Relaxed structures: RhClI2

Sheets with different numbers of (001) layers were taken from layered RhClI2, stacked as in the bulk. Indices refer to the conventional cell of the ordered crystal (C2/m). Each sheet stands free in vacuum, and its atoms and in-plane lattice relaxed.

RhClI2 (C2/m), relaxed in rVV10 (our DFT code):
{"group": "C2/m", "cell": {"a": 6.775, "b": 11.257, "c": 6.677, "beta": 108.28}, "sites": [["Cl", "4i", 0.2024, 0, 0.2173], ["I", "8j", 0.2429, 0.3274, 0.2389], ["Rh", "4g", 0, 0.1606, 0]]}

RhClI2 (C2/m), relaxed in r2SCAN+D3(BJ) (our DFT code):
{"group": "C2/m", "cell": {"a": 6.691, "b": 11.119, "c": 6.742, "beta": 107.93}, "sites": [["Cl", "4i", 0.199, 0, 0.2098], ["I", "8j", 0.2429, 0.3257, 0.2324], ["Rh", "4g", 0, 0.1605, 0]]}

A sheet of RhClI2 (C2/m), 1 layer, relaxed in HSE06+D3 (VASP):
8
Lattice="6.4803 -0.003 0 -3.0367 5.7248 0 0 0 16.0296" pbc="T T F"
I 2.808 0.858 6.52
I -0.556 2.883 6.52
Cl 2.986 4.961 6.693
Rh 4.959 0.913 8.015
Rh -1.515 4.809 8.015
Cl 0.458 0.761 9.336
I 4 2.838 9.51
I 0.635 4.863 9.51

A sheet of RhClI2 (C2/m), 1 layer, relaxed in rVV10 (our DFT code):
8
Lattice="6.5634 -0.0114 0 -3.0831 5.7942 0 0 0 16.0296" pbc="T T F"
I 2.83 0.893 6.477
I -0.536 2.919 6.477
Cl 3.003 4.989 6.659
Rh 5.015 0.92 8.015
Rh -1.535 4.862 8.015
Cl 0.477 0.793 9.37
I 4.016 2.864 9.553
I 0.65 4.89 9.553

A sheet of RhClI2 (C2/m), 1 layer, relaxed in r2SCAN+D3(BJ) (our DFT code):
8
Lattice="6.4932 -0.0072 0 -3.0465 5.7342 0 0 0 16.0296" pbc="T T F"
I 2.806 0.87 6.507
I -0.545 2.887 6.507
Cl 2.98 4.952 6.687
Rh 4.963 0.914 8.015
Rh -1.517 4.813 8.015
Cl 0.466 0.775 9.343
I 3.991 2.84 9.523
I 0.64 4.856 9.523

A sheet of RhClI2 (C2/m), 2 layers, relaxed in HSE06+D3 (VASP):
16
Lattice="6.476 -0.0018 0 -3.0336 5.7215 0 0 0 22.366" pbc="T T F"
I 2.797 0.843 6.378
I -0.565 2.867 6.378
Cl 2.976 4.945 6.55
Rh 4.945 0.896 7.872
Rh -1.524 4.79 7.872
Cl 0.448 0.745 9.201
I 3.975 2.823 9.356
I 0.633 4.834 9.356
I 4.876 1.122 13.01
I -1.292 4.834 13.01
Cl 1.927 3.202 13.165
Rh 3.906 3.048 14.494
Rh 0.865 4.878 14.494
Cl 2.841 4.721 15.816
I 2.94 1.08 15.988
I -0.422 3.103 15.988

A sheet of RhClI2 (C2/m), 2 layers, relaxed in rVV10 (our DFT code):
16
Lattice="6.5652 -0.0065 0 -3.0796 5.7981 0 0 0 22.366" pbc="T T F"
I 2.835 0.899 6.465
I -0.533 2.926 6.465
Cl 3.014 5.008 6.643
Rh 5.018 0.926 8.002
Rh -1.531 4.867 8.002
Cl 0.478 0.794 9.377
I 3.998 2.876 9.521
I 0.67 4.879 9.521
I 4.972 1.113 12.845
I -1.344 4.915 12.845
Cl 1.927 3.201 12.989
Rh 3.953 3.063 14.364
Rh 0.856 4.927 14.364
Cl 2.877 4.78 15.723
I 2.938 1.07 15.901
I -0.431 3.097 15.901

A sheet of RhClI2 (C2/m), 2 layers, relaxed in r2SCAN+D3(BJ) (our DFT code):
16
Lattice="6.4904 -0.0042 0 -3.0425 5.7331 0 0 0 22.366" pbc="T T F"
I 2.807 0.873 6.46
I -0.543 2.889 6.46
Cl 2.984 4.958 6.637
Rh 4.961 0.915 7.967
Rh -1.514 4.812 7.967
Cl 0.465 0.772 9.31
I 3.976 2.845 9.46
I 0.652 4.845 9.46
I 4.893 1.104 12.906
I -1.316 4.841 12.906
Cl 1.914 3.181 13.056
Rh 3.909 3.033 14.399
Rh 0.85 4.874 14.399
Cl 2.842 4.723 15.729
I 2.922 1.063 15.906
I -0.428 3.08 15.906
